Relaxed surfaces of Zr3B4Pb2 (P-3m1)

Miller indices refer to the conventional cell with roughly a = 3.2 Å, c = 14.9 Å. A slab's termination, or an adsorbate's site, needn't be the most stable one. Unless it was free, the lattice is the bulk crystal's, which may come from another functional.

A (0001) slab (4 B, 2 Pb and 3 Zr atoms), relaxed in r2SCAN+rVV10:
9
Lattice="3.2371 0 0 -1.6186 2.8035 0 0 0 27.0984" pbc="T T F"
Pb 1.619 0.934 7.411
Zr 0 0 10.124
B 1.619 0.934 11.794
B 0 1.869 11.783
Zr 0 0 13.549
B 1.619 0.934 15.316
B 0 1.869 15.305
Zr 0 0 16.975
Pb 0 1.869 19.688

A (11-23) slab (28 B, 14 Pb and 21 Zr atoms), relaxed in r2SCAN+rVV10 with the first 27 atoms held:
63
Lattice="5.6069 0 0 2.8035 15.9194 0 0 0 27.9389" pbc="T T F"
Zr 2.803 0.805 11.935
B 4.672 11.277 11.89
B 6.541 11.283 11.892
Pb 3.738 6.703 12.124
Zr 2.803 12.957 12.428
Pb 4.672 3.292 12.732
Zr 5.607 9.19 12.921
B 4.672 14.631 12.964
B 6.541 14.638 12.966
B 3.738 10.79 13.433
B 7.476 10.783 13.431
Zr 5.607 0.311 13.476
Pb 6.541 6.209 13.666
Zr 5.607 12.464 13.969
Pb 1.869 2.799 14.273
Zr 2.803 8.696 14.462
B 3.738 14.144 14.508
B 7.476 14.138 14.506
B 4.672 10.289 14.973
B 6.541 10.296 14.975
Zr 5.607 15.737 15.018
Pb 3.738 5.715 15.207
Zr 2.803 11.97 15.511
Pb 4.672 2.305 15.815
Zr 5.607 8.203 16.004
B 4.672 13.644 16.047
B 6.541 13.651 16.049
Pb 6.455 8.436 7.222
Zr 2.768 11.051 8.27
Pb 3.571 8.083 8.682
B 4.706 12.292 8.936
B 6.496 12.304 8.954
Zr 2.8 13.986 9.393
Zr 5.602 10.244 9.795
B 4.701 15.605 10.024
B 6.507 15.622 10.024
Zr 5.611 1.121 10.309
Pb 6.482 7.177 10.293
B 3.728 11.814 10.39
B 7.478 11.805 10.393
Zr 5.604 13.481 10.895
Pb 1.728 3.946 11.172
Zr 2.796 9.711 11.373
B 3.732 15.115 11.467
B 7.481 15.108 11.464
B 1.875 9.812 16.472
B 3.732 9.819 16.475
Zr 2.811 15.216 16.566
Pb 1.075 5.062 16.767
Zr 5.61 11.446 17.044
B 3.736 13.122 17.546
B 7.486 13.113 17.549
Pb 1.929 1.831 17.646
Zr 2.799 7.887 17.63
B 4.707 9.305 17.914
B 6.512 9.322 17.915
Zr 5.612 14.683 18.144
Zr 2.806 10.941 18.546
B 4.718 12.624 18.985
B 6.508 12.635 19.003
Pb 4.84 0.924 19.257
Zr 2.839 13.876 19.669
Pb 1.956 0.571 20.717

A (01-12) slab (40 B, 20 Pb and 30 Zr atoms), relaxed in r2SCAN+rVV10 with the first 30 atoms held:
90
Lattice="6.4743 0 0 0 16.1644 0 0 0 28.147" pbc="T T F"
Zr 1.619 4.196 11.833
Zr 4.856 4.196 11.833
Pb 0 6.97 11.804
Pb 3.237 6.97 11.804
B 1.619 14.833 11.885
B 4.856 14.833 11.885
B 0 15.164 12.759
B 3.237 15.164 12.759
Zr 1.619 0.972 13.026
Zr 4.856 0.972 13.026
B 0 2.945 13.292
B 3.237 2.945 13.292
B 1.619 3.276 14.166
B 4.856 3.276 14.166
Pb 0 11.139 14.247
Pb 3.237 11.139 14.247
Zr 1.619 13.913 14.218
Zr 4.856 13.913 14.218
Pb 1.619 7.943 14.433
Pb 4.856 7.943 14.433
Zr 0 5.169 14.463
Zr 3.237 5.169 14.463
B 0 15.806 14.514
B 3.237 15.806 14.514
B 1.619 16.136 15.388
B 4.856 16.136 15.388
Zr 0 1.945 15.655
Zr 3.237 1.945 15.655
B 1.619 3.918 15.922
B 4.856 3.918 15.922
B 0 13.451 7.659
Zr 1.583 15.29 7.854
Zr 4.892 15.289 7.852
B 3.238 0.935 8.233
B 0 0.948 8.255
Pb 3.237 9.341 8.64
Pb 6.472 8.956 8.689
Zr 1.578 12.149 8.809
Zr 4.898 12.148 8.805
B 1.615 1.325 8.93
B 4.859 1.327 8.928
Pb 1.632 5.886 8.929
Pb 4.842 5.883 8.924
Zr 3.238 3.179 9.211
Zr 6.473 3.186 9.245
B 3.238 13.946 9.302
B 0 13.979 9.32
B 4.845 14.25 10.147
B 1.629 14.251 10.147
Zr 0.001 0.013 10.488
Zr 3.236 0.008 10.474
B 1.62 1.99 10.69
B 4.854 1.991 10.69
Pb 4.865 10.178 11.348
Pb 1.611 10.18 11.356
B 3.237 2.319 11.543
B 0 2.32 11.552
Zr 0 12.947 11.55
Zr 3.238 12.943 11.558
B 0.008 4.252 16.775
B 3.228 4.254 16.776
Zr 0.012 14.869 16.832
Zr 3.225 14.868 16.832
Zr 1.618 6.191 17.015
Zr 4.855 6.191 17.012
B 1.618 0.61 17.137
B 4.856 0.59 17.084
Pb 1.615 12.075 17.09
Pb 4.856 12.14 17.171
Pb 3.235 8.968 17.458
Pb 6.47 8.962 17.457
B 3.241 0.924 17.965
B 6.47 0.924 17.964
Zr 4.855 2.923 18.239
Zr 1.619 2.89 18.351
B 0.002 4.89 18.464
B 3.235 4.89 18.464
B 1.618 5.269 19.19
B 4.856 5.285 19.185
Zr 4.858 15.75 19.36
Zr 1.617 15.987 19.474
B 3.352 1.504 19.648
B 6.359 1.506 19.648
Zr 3.239 6.826 19.828
Zr 6.473 6.827 19.827
Pb 0.06 13.186 19.832
Pb 3.18 13.189 19.824
B 4.855 1.704 20.192
Pb 1.619 9.601 20.405
Pb 4.851 9.644 20.401

A (21-33) slab (44 B, 22 Pb and 33 Zr atoms), relaxed in r2SCAN+rVV10 with the first 39 atoms held:
99
Lattice="8.5647 0 0 0.6118 15.4905 0 0 0 26.3447" pbc="T T F"
B 8.565 0.713 11.115
B 4.282 12.604 11.082
Zr 2.447 14.403 11.098
Zr 7.953 10.822 11.43
B 6.118 12.538 11.429
Pb 6.729 4.978 11.648
Pb 3.059 8.12 11.585
B 3.671 0.561 11.805
Zr 1.835 2.277 11.804
B 1.224 12.386 12.119
Zr 7.953 14.186 12.135
B 5.506 0.495 12.152
Zr 4.894 10.604 12.467
B 3.059 12.32 12.466
Pb 8.565 7.903 12.622
Pb 3.671 4.761 12.685
B 0.612 0.343 12.842
Zr 7.341 2.059 12.841
B 2.447 0.278 13.189
B 6.729 12.169 13.156
Zr 4.894 13.968 13.172
Zr 1.835 10.387 13.504
B 8.565 12.103 13.503
Pb 0.612 4.543 13.722
Pb 5.506 7.686 13.659
B 6.118 0.126 13.879
Zr 4.282 1.842 13.878
B 7.953 0.06 14.226
B 3.671 11.951 14.193
Zr 1.835 13.751 14.209
Zr 7.341 10.169 14.541
B 5.506 11.886 14.54
Pb 2.447 7.468 14.696
Pb 6.118 4.326 14.759
Zr 1.224 1.625 14.915
B 3.671 15.399 14.916
B 0.612 11.734 15.23
Zr 7.341 13.534 15.246
B 5.506 15.333 15.263
Pb 8.552 3.128 6.592
Zr 5.519 2.781 7.557
B 7.403 1.368 7.905
Zr 3.087 15.035 8.1
B 0.546 1.229 8.154
Pb 3.903 5.394 8.189
Zr 8.556 11.731 8.321
B 4.967 13.277 8.281
Pb 7.046 5.466 8.51
Pb 3.674 8.61 8.453
B 6.64 13.154 8.461
Zr 2.441 2.797 8.605
B 4.271 1.204 8.803
Pb 0.462 8.81 9.006
B 6.131 1.126 9.092
B 1.834 13.07 9.095
Zr 8.547 14.799 9.075
B 3.648 12.945 9.329
Zr 5.5 11.256 9.373
B 1.233 0.961 9.761
Zr 7.988 2.716 9.787
B 3.062 0.917 10.096
B 7.332 12.808 10.105
Zr 5.512 14.64 10.109
Pb 1.453 5.256 10.286
Pb 6.189 8.346 10.36
Zr 2.413 11.044 10.374
B 0.612 12.776 10.429
Zr 4.881 2.555 10.742
B 6.731 0.782 10.785
Zr 4.295 9.891 15.602
B 2.445 11.665 15.56
B 0.611 15.161 15.916
Zr 6.763 1.403 15.97
Pb 2.988 4.1 15.984
Pb 7.723 7.191 16.058
B 6.114 11.529 16.249
Zr 4.276 13.297 16.236
B 2.457 15.129 16.24
Zr 1.188 9.73 16.557
B 7.943 11.485 16.584
Zr 3.677 1.19 16.972
B 6.14 14.992 17.016
B 7.954 14.867 17.25
Pb 0.15 3.636 17.339
B 3.045 11.321 17.253
Zr 1.241 13.138 17.27
B 4.905 11.242 17.542
Zr 6.735 9.649 17.739
Pb 2.13 6.98 17.835
Pb 5.502 3.836 17.891
B 3.148 14.783 17.883
Zr 0.62 0.715 18.023
B 4.821 14.66 18.064
Pb 5.273 7.052 18.155
B 8.63 11.217 18.19
Zr 6.702 12.902 18.244
B 1.774 11.079 18.439
Zr 3.657 9.665 18.787
Pb 0.625 9.319 19.753

A (11-20) slab (44 B, 22 Pb and 33 Zr atoms), relaxed in r2SCAN+rVV10:
99
Lattice="5.6069 0 0 0 15.1608 0 0 0 31.1857" pbc="T T F"
Pb 2.229 6.028 7.123
Pb 3.378 9.133 7.123
Zr 0.03 3.111 7.421
Zr 5.577 12.05 7.421
Zr 0 0 7.585
B 1.923 1.719 7.688
B 3.718 1.718 7.679
B 1.889 13.443 7.679
B 3.684 13.442 7.688
Pb 4.969 5.798 8.656
Pb 0.638 9.363 8.656
Zr 2.824 3.419 9.096
Zr 2.783 11.742 9.096
Zr 2.803 0 9.185
B 0.938 1.735 9.209
B 4.688 1.727 9.204
B 0.919 13.434 9.204
B 4.669 13.426 9.209
Pb 1.951 6.111 10.433
Pb 3.656 9.05 10.433
Zr 0.004 3.431 10.749
Zr 5.602 11.73 10.749
Zr 0 0 10.824
B 1.869 1.776 10.795
B 3.743 1.785 10.793
B 1.864 13.376 10.793
B 3.738 13.385 10.795
Pb 4.685 6.11 12.171
Pb 0.922 9.051 12.171
Zr 2.803 0 12.413
B 0.938 1.792 12.395
B 4.667 1.782 12.393
Zr 2.796 3.484 12.381
Zr 2.811 11.677 12.381
B 0.94 13.379 12.393
B 4.669 13.369 12.395
Pb 1.873 6.077 13.919
Pb 3.734 9.084 13.919
Zr 0 0 14.006
B 1.863 1.784 13.991
B 3.736 1.791 13.991
Zr 5.596 3.483 13.985
Zr 0.011 11.677 13.985
B 1.871 13.37 13.991
B 3.744 13.377 13.991
Zr 2.803 0 15.593
B 0.931 1.79 15.593
B 4.666 1.783 15.593
Zr 2.795 3.475 15.593
Pb 4.669 6.089 15.593
Pb 0.938 9.072 15.593
Zr 2.812 11.686 15.593
B 0.941 13.377 15.593
B 4.676 13.371 15.593
Zr 0 0 17.179
B 1.863 1.784 17.195
B 3.736 1.791 17.194
Zr 5.596 3.483 17.2
Zr 0.011 11.677 17.2
B 1.871 13.37 17.194
B 3.744 13.377 17.195
Pb 1.873 6.077 17.266
Pb 3.734 9.084 17.266
Zr 2.803 0 18.773
B 0.938 1.792 18.791
B 4.667 1.782 18.793
Zr 2.796 3.484 18.805
Zr 2.811 11.677 18.805
B 0.94 13.379 18.793
B 4.669 13.369 18.791
Pb 4.685 6.11 19.015
Pb 0.922 9.051 19.015
Zr 0 0 20.362
B 1.869 1.776 20.391
B 3.743 1.785 20.392
Zr 0.004 3.431 20.437
Zr 5.602 11.73 20.437
B 1.864 13.376 20.392
B 3.738 13.385 20.391
Pb 1.951 6.111 20.753
Pb 3.656 9.05 20.753
Zr 2.803 0 22.001
B 0.938 1.735 21.977
B 4.688 1.727 21.982
B 0.919 13.434 21.982
B 4.669 13.426 21.977
Zr 2.824 3.419 22.089
Zr 2.783 11.742 22.089
Pb 4.969 5.798 22.53
Pb 0.638 9.363 22.53
B 1.923 1.719 23.498
B 3.718 1.718 23.507
B 1.889 13.443 23.507
B 3.684 13.442 23.498
Zr 0 0 23.601
Zr 0.03 3.111 23.765
Zr 5.577 12.05 23.765
Pb 2.229 6.028 24.062
Pb 3.378 9.133 24.062

A (11-22) slab (28 B, 14 Pb and 21 Zr atoms), relaxed in r2SCAN+rVV10 with the first 25 atoms held:
63
Lattice="5.6069 0 0 0 15.5026 0 0 0 27.0237" pbc="T T F"
Pb 1.869 4.564 11.609
B 0.934 12.094 11.562
B 4.672 12.087 11.56
Zr 2.803 13.813 11.929
Pb 3.738 7.559 12.249
B 0.934 0.036 12.297
B 4.672 0.029 12.296
Zr 2.803 1.672 12.647
Zr 0 10.113 12.794
B 1.869 11.749 13.143
B 3.738 11.756 13.145
Pb 4.672 4.226 13.192
Zr 0 13.475 13.512
Pb 0.934 7.221 13.832
B 1.869 15.194 13.879
B 3.738 15.201 13.88
Zr 0 1.334 14.23
Zr 2.803 9.775 14.377
B 0.934 11.418 14.728
B 4.672 11.411 14.726
Pb 1.869 3.888 14.775
Zr 2.803 13.137 15.095
Pb 3.738 6.883 15.414
B 0.934 14.863 15.463
B 4.672 14.856 15.462
Pb 0.856 8.765 7.214
Zr 2.755 11.486 7.987
B 0.887 12.816 8.537
B 4.7 12.801 8.519
Pb 3.608 8.564 8.67
Zr 2.798 14.534 8.806
B 0.899 0.724 9.273
B 4.698 0.709 9.275
Zr 2.809 2.174 9.424
Zr 5.597 10.854 9.58
Pb 4.644 5.043 10.013
B 1.869 12.463 10.018
B 3.724 12.473 10.012
Zr 5.602 14.181 10.349
Pb 0.91 7.886 10.366
B 1.872 0.361 10.755
B 3.73 0.366 10.759
Zr 5.598 2.02 11.062
Zr 2.806 10.472 11.199
Zr 2.801 0.975 15.825
Zr 0.008 9.426 15.962
B 1.877 11.081 16.265
B 3.735 11.086 16.269
Pb 4.697 3.561 16.658
Zr 0.005 12.768 16.675
Pb 0.962 6.404 17.011
B 1.883 14.476 17.011
B 3.738 14.486 17.006
Zr 0.01 0.592 17.444
Zr 2.798 9.273 17.6
B 0.909 10.738 17.749
B 4.708 10.723 17.751
Zr 2.809 12.416 18.218
Pb 1.999 2.883 18.354
B 0.906 14.148 18.505
B 4.72 14.133 18.487
Zr 2.852 15.463 19.037
Pb 4.751 2.681 19.81

A (12-33) slab (44 B, 22 Pb and 33 Zr atoms), relaxed in r2SCAN+rVV10 with the first 33 atoms held:
99
Lattice="8.5647 0 0 -0.6118 15.4905 0 0 0 26.0339" pbc="T T F"
Pb 4.282 6.428 11.084
B 0.612 2.09 11.272
Zr 2.447 3.799 11.275
Zr 4.894 12.344 11.648
B 6.729 14.053 11.651
Pb 3.059 9.715 11.839
Zr 2.447 0.435 11.98
B 4.282 2.228 11.965
B 0 14.132 11.995
Pb 1.224 6.645 12.121
B 6.118 2.307 12.309
Zr 7.953 4.016 12.312
Zr 1.835 12.561 12.685
B 3.671 14.271 12.688
Pb 0 9.932 12.876
Zr 7.953 0.652 13.017
B 1.224 2.445 13.002
B 5.506 14.35 13.032
Pb 6.729 6.863 13.158
B 3.059 2.525 13.346
Zr 4.894 4.234 13.349
Zr 7.341 12.779 13.722
B 0.612 14.488 13.725
Pb 5.506 10.15 13.913
B 6.729 2.663 14.039
Zr 4.894 0.87 14.054
B 2.447 14.567 14.069
Pb 3.671 7.08 14.195
B 0 2.742 14.383
Zr 1.835 4.451 14.386
Zr 4.282 12.996 14.759
B 6.118 14.705 14.762
Pb 2.447 10.367 14.95
Pb 6.774 9.144 7.151
Zr -0.007 11.997 7.341
Pb 4.844 6.008 7.844
B 1.933 13.198 7.752
B 3.635 13.342 7.989
Zr 5.506 15.064 7.958
B 8.043 1.353 8.143
Zr 3.058 2.964 8.193
B 1.159 1.495 8.287
Pb 3.796 9.081 8.385
Zr 5.538 11.839 8.45
Pb 1.811 5.774 8.739
B 7.342 13.433 8.68
B 4.901 1.539 8.949
Zr 2.445 15.301 8.898
B 0.632 13.521 8.975
Pb 0.579 9.458 9.147
B 6.713 1.669 9.182
Zr 0.011 3.347 9.247
Zr 2.462 11.891 9.579
B 4.293 13.659 9.626
Pb 7.394 6.218 9.828
B 1.84 1.8 9.941
B 6.12 13.729 9.949
Zr -0.597 15.477 9.963
Zr 5.483 3.587 10.223
B 3.677 1.858 10.271
Pb 6.191 9.451 10.528
Zr 7.962 12.12 10.623
B 1.234 13.841 10.635
Zr 5.515 0.227 10.98
B 7.34 2.028 10.953
B 3.066 13.924 10.976
Zr 1.826 1.078 15.054
B 3.663 2.871 15.058
B 7.954 14.767 15.081
B 5.495 2.955 15.399
Zr 7.332 4.675 15.411
Pb 0.539 7.344 15.506
Zr 1.246 13.208 15.811
B 3.052 14.937 15.763
Zr 7.326 1.318 16.071
B 0.61 3.066 16.085
B 4.889 14.995 16.093
Pb 7.9 10.578 16.206
B 2.436 3.136 16.408
Zr 4.267 4.904 16.454
Zr 6.718 13.448 16.787
Pb 6.151 7.337 16.887
B 0.016 15.126 16.852
Zr 4.284 1.494 17.136
B 6.097 3.274 17.059
B 1.829 15.256 17.085
Pb 4.919 11.021 17.295
B 7.952 3.362 17.354
Zr 1.192 4.957 17.584
Pb 2.933 7.714 17.649
B 5.57 15.3 17.747
Zr 3.672 13.831 17.841
B 7.251 15.442 17.89
B 3.095 3.453 18.045
Zr 1.223 1.731 18.076
Pb 1.885 10.787 18.19
B 4.796 3.598 18.282
Zr 6.736 4.798 18.693
Pb -0.045 7.651 18.883

A (21-31) slab (44 B, 22 Pb and 33 Zr atoms), relaxed in r2SCAN+rVV10 with the first 37 atoms held:
99
Lattice="8.5647 0 0 3.0588 15.1978 0 0 0 27.1185" pbc="T T F"
Zr 10.4 14.755 11.445
Zr 7.341 2.986 11.685
Pb 5.506 8.671 11.728
B 3.671 12.969 11.674
B 0.612 1.286 11.92
B 5.506 12.952 12.027
Pb 9.176 5.567 12.219
B 2.447 1.268 12.273
Zr 7.341 11.252 12.263
Zr 7.341 14.681 12.502
Zr 4.282 2.912 12.742
B 9.176 12.896 12.732
Pb 2.447 8.597 12.785
B 6.118 1.212 12.977
B 11.012 12.878 13.084
B 7.953 1.194 13.33
Pb 6.118 5.493 13.276
Zr 4.282 11.178 13.32
Zr 4.282 14.607 13.559
Zr 1.224 2.838 13.799
Pb 7.953 8.523 13.842
B 6.118 12.822 13.789
B 3.059 1.138 14.034
B 7.953 12.804 14.141
Pb 3.059 5.419 14.333
B 4.894 1.12 14.387
Zr 9.788 11.104 14.377
Zr 9.788 14.533 14.616
B 3.059 12.748 14.846
Zr 6.729 2.764 14.856
Pb 4.894 8.449 14.899
B 8.565 1.064 15.091
B 4.894 12.73 15.198
B 1.835 1.046 15.444
Pb 8.565 5.345 15.39
Zr 6.729 11.03 15.434
Zr 6.729 14.459 15.673
Pb 9.241 9.048 7.218
Zr 2.45 11.758 8.003
B 9.353 13.296 7.989
B 6.318 1.505 8.218
Pb 6.207 8.811 8.322
Zr 11.079 14.973 8.314
Zr 8.013 3.007 8.475
B 4.296 13.157 8.673
B 1.248 1.511 8.931
Pb 6.376 5.623 8.971
Pb 9.499 6.027 9.001
Zr 7.946 11.658 8.955
B 6.003 13.136 9.003
B 2.95 1.488 9.258
Pb 3.092 8.923 9.311
Zr 7.944 14.905 9.266
Zr 4.882 2.93 9.4
B 9.822 13.153 9.643
B 6.771 1.383 9.877
B 3.067 13.107 9.978
Zr 4.895 11.367 10.149
B 8.578 1.397 10.228
Pb 8.598 8.858 10.444
Zr 4.903 14.822 10.41
Zr 1.837 3.089 10.641
B 6.736 13.051 10.642
Pb 3.858 5.627 10.849
B 3.673 1.337 10.889
B 8.559 13.03 10.974
B 5.5 1.336 11.215
Zr 10.396 11.322 11.212
Zr 3.675 2.694 15.907
B 8.571 12.68 15.903
B 5.512 0.986 16.145
B 10.398 12.679 16.23
Pb 10.213 8.389 16.269
B 7.334 0.965 16.476
Zr 3.669 10.926 16.478
Pb 5.472 5.158 16.675
Zr 3.661 14.391 16.709
B 5.493 12.619 16.89
Zr 0.611 2.649 16.969
B 2.439 0.909 17.14
B 7.299 12.633 17.242
B 4.249 0.863 17.475
Zr 9.189 11.086 17.718
Pb 2.414 5.093 17.807
B 2.556 12.527 17.86
Zr 9.185 14.309 17.852
B 8.067 0.88 18.115
Pb 4.572 7.989 18.117
Pb 7.695 8.392 18.147
Zr 6.125 2.358 18.164
B 4.258 12.504 18.188
B 1.21 0.859 18.446
Zr 6.058 11.009 18.643
Pb 7.864 5.205 18.796
Zr 6.051 14.24 18.804
B 7.752 12.51 18.901
B 4.718 0.72 19.129
Zr 3.055 2.258 19.116
Pb 4.83 4.968 19.901

A (21-30) slab (44 B, 22 Pb and 33 Zr atoms), relaxed in r2SCAN+rVV10 with the first 39 atoms held:
99
Lattice="8.5647 0 0 0 15.1608 0 0 0 27.0089" pbc="T T F"
Zr 4.894 0 11.385
Zr 4.894 3.437 11.385
Zr 4.894 11.724 11.385
B 6.729 1.758 11.738
Pb 6.729 6.049 11.738
B 6.729 13.396 11.738
B 0 1.765 12.092
Pb 0 9.112 12.092
B 0 13.403 12.092
Zr 1.835 0 12.445
Zr 1.835 3.437 12.445
Zr 1.835 11.724 12.445
B 3.671 1.758 12.798
Pb 3.671 6.049 12.798
B 3.671 13.396 12.798
B 5.506 1.765 13.151
Pb 5.506 9.112 13.151
B 5.506 13.403 13.151
Zr 7.341 0 13.504
Zr 7.341 3.437 13.504
Zr 7.341 11.724 13.504
B 0.612 1.758 13.858
Pb 0.612 6.049 13.858
B 0.612 13.396 13.858
B 2.447 1.765 14.211
Pb 2.447 9.112 14.211
B 2.447 13.403 14.211
Zr 4.282 0 14.564
Zr 4.282 3.437 14.564
Zr 4.282 11.724 14.564
B 6.118 1.758 14.917
Pb 6.118 6.049 14.917
B 6.118 13.396 14.917
B 7.953 1.765 15.27
Pb 7.953 9.112 15.27
B 7.953 13.403 15.27
Zr 1.224 0 15.624
Zr 1.224 3.437 15.624
Zr 1.224 11.724 15.624
Pb 3.663 9.383 7.568
B 1.994 1.768 7.947
B 3.618 1.755 8.013
Zr 5.561 3.246 8.202
Zr 5.542 11.935 8.249
Zr 5.589 0.039 8.303
Pb 7.339 6.045 8.392
Pb 0.632 9.119 8.516
B 7.326 1.748 8.694
B 7.356 13.413 8.691
B 0.621 1.771 8.908
B 0.544 13.391 9.059
Zr 2.419 11.869 9.196
Pb 4.321 6.005 9.27
Zr 2.417 15.103 9.305
Zr 2.504 3.488 9.363
Pb 6.139 9.158 9.609
B 4.304 1.737 9.669
B 4.319 13.414 9.688
B 6.124 1.75 10.031
B 6.114 13.437 10.041
Zr 7.969 0.01 10.318
Zr 7.956 3.436 10.287
Zr 7.942 11.704 10.292
Pb 1.239 6.158 10.416
B 1.241 1.763 10.686
B 1.209 13.387 10.733
Pb 3.06 9.173 10.777
B 3.057 13.404 11.049
B 3.062 1.757 11.062
B 3.055 13.404 15.947
B 3.06 1.757 15.96
Pb 3.058 5.988 16.232
B 4.908 1.773 16.276
B 4.877 13.398 16.323
Pb 4.879 9.003 16.593
Zr 6.74 3.457 16.717
Zr 6.726 11.725 16.722
Zr 6.713 15.151 16.691
B 0.004 1.723 16.968
B 8.558 13.411 16.978
B 1.799 1.747 17.321
B 1.813 13.424 17.34
Pb 8.543 6.003 17.4
Zr 3.613 11.673 17.646
Zr 3.7 0.058 17.703
Pb 1.797 9.156 17.739
Zr 3.699 3.292 17.813
B 5.574 1.769 17.95
B 5.497 13.389 18.101
B 7.326 1.747 18.318
B 7.357 13.413 18.315
Pb 5.486 6.042 18.493
Pb 7.344 9.116 18.617
Zr 0.529 15.121 18.705
Zr 0.575 3.226 18.759
Zr 0.557 11.915 18.807
B 2.5 13.406 18.995
B 4.124 13.393 19.062
Pb 2.454 5.778 19.441

A (12-31) slab (44 B, 22 Pb and 33 Zr atoms), relaxed in r2SCAN+rVV10 with the first 36 atoms held:
99
Lattice="8.5647 0 0 -3.0588 15.1978 0 0 0 26.3916" pbc="T T F"
B 6.729 2.074 11.141
Zr 1.835 12.064 11.15
B 3.671 13.757 11.386
B 0 2.105 11.492
Zr 1.835 3.798 11.728
B 5.506 13.789 11.738
Pb 3.671 6.428 11.898
Zr 1.835 0.369 11.968
Pb 5.506 9.508 12.037
B 3.671 2.148 12.198
Zr -1.224 12.138 12.207
B 0.612 13.831 12.443
B 5.506 2.179 12.549
Zr 7.341 3.872 12.785
B 2.447 13.863 12.795
Zr 7.341 0.443 13.025
Pb 0.612 6.502 12.955
Pb 2.447 9.582 13.094
B 0.612 2.221 13.255
Zr 4.282 12.212 13.264
B -2.447 13.905 13.5
B 2.447 2.253 13.606
Zr 4.282 3.946 13.842
B -0.612 13.937 13.852
Pb 6.118 6.576 14.012
Zr 4.282 0.517 14.082
Pb -0.612 9.656 14.151
B 6.118 2.295 14.312
Zr 1.224 12.286 14.321
B 3.059 13.979 14.557
B 7.953 2.327 14.663
Zr 1.224 4.02 14.899
B 4.894 14.011 14.909
Zr 1.224 0.591 15.139
Pb 3.059 6.65 15.069
Pb 4.894 9.73 15.208
Pb -1.157 6.313 7.422
Pb 0.627 9.319 7.499
Zr 5.619 3.331 7.584
B 0.792 13.605 7.692
Zr 5.604 0.044 7.842
Zr 2.472 12.069 7.925
B 7.367 1.869 8.119
Pb 4.228 5.934 8.319
B 4.288 13.565 8.397
B 0.55 1.883 8.451
Zr 2.452 3.359 8.494
Pb 6.137 9.297 8.457
B -2.552 13.584 8.729
Zr 2.418 0.121 8.76
Zr -0.62 12.101 8.855
B 4.335 1.895 9.096
B 1.265 13.654 9.36
B 6.116 1.929 9.464
Pb 1.334 6.154 9.51
Zr -0.606 3.653 9.596
Pb 3.067 9.394 9.604
B 3.063 13.661 9.706
Zr 7.97 0.223 9.874
B 1.223 1.979 10.118
Zr 4.895 11.97 10.089
B 3.062 2.013 10.436
B -1.833 13.686 10.363
Pb 6.673 6.422 10.582
Zr 4.881 3.719 10.661
Pb -0.017 9.505 10.684
B -0.006 13.722 10.687
Zr 4.889 0.3 10.95
B 3.06 2.369 15.347
Zr -1.838 12.361 15.372
B -0.002 14.04 15.597
B 4.886 2.412 15.726
B 1.841 14.07 15.919
Zr 6.742 4.106 15.983
Zr 6.715 0.686 16.205
B 0.005 2.427 16.393
Pb 0.065 6.639 16.424
Zr 3.665 12.403 16.425
Pb 1.699 9.869 16.529
B 5.487 14.139 16.59
B 1.831 2.446 16.736
B -1.284 14.181 16.934
Zr 3.633 4.265 16.955
Zr 3.679 0.646 17.264
Pb 5.529 6.882 17.372
B 5.525 2.558 17.512
Pb -1.254 10.144 17.615
Zr 0.613 12.694 17.599
B 2.548 14.18 17.559
B 7.373 2.587 17.721
B 4.256 14.248 17.892
Zr 0.633 4.056 18.121
Zr 0.58 0.799 18.248
B 2.523 2.575 18.369
B 4.145 2.601 18.445
Pb 2.484 6.947 18.451
Pb 4.223 9.809 18.5
Zr -2.551 12.801 18.568
B -0.811 14.241 18.594

A (01-13) slab (20 B, 10 Pb and 15 Zr atoms), relaxed in r2SCAN+rVV10 with the first 15 atoms held:
45
Lattice="3.2371 0 0 -1.6186 17.3374 0 0 0 26.3742" pbc="T T F"
Pb 1.619 5.743 11.07
B 1.619 1.09 11.514
Zr 0 3.006 11.52
Zr 0 12.972 12.403
B 1.619 14.887 12.409
Pb 1.619 10.234 12.853
Zr 0 0 13.187
B 1.619 1.99 13.152
B 0 15.347 13.223
Pb 0 7.103 13.521
B 0 2.45 13.965
Zr 1.619 4.366 13.971
Zr 1.619 14.332 14.855
B 0 16.247 14.86
Pb 0 11.594 15.304
Pb 1.619 7.777 7.123
Zr 0 10.646 7.278
B 1.619 12.271 7.718
Zr 1.619 14.715 8.341
Pb 0 4.262 8.43
B 0 12.744 8.382
B 0 16.564 8.464
Zr 1.619 1.593 9.096
B 1.619 17.056 9.082
Pb 0 8.817 9.928
Zr 1.619 11.626 9.992
B 0 13.58 9.976
B 0 0.642 10.726
B 1.619 14.02 10.778
Zr 0 15.992 10.823
Zr 1.619 1.345 15.551
B 0 3.318 15.596
B 1.619 16.696 15.648
B 1.619 3.757 16.398
Zr 0 5.711 16.382
Pb 1.619 8.52 16.446
B 0 0.282 17.292
Zr 0 15.744 17.278
B 1.619 0.773 17.911
Pb 1.619 13.075 17.944
Zr 0 2.622 18.033
B 1.619 4.593 17.992
B 0 5.066 18.656
Zr 1.619 6.691 19.096
Pb 0 9.561 19.251
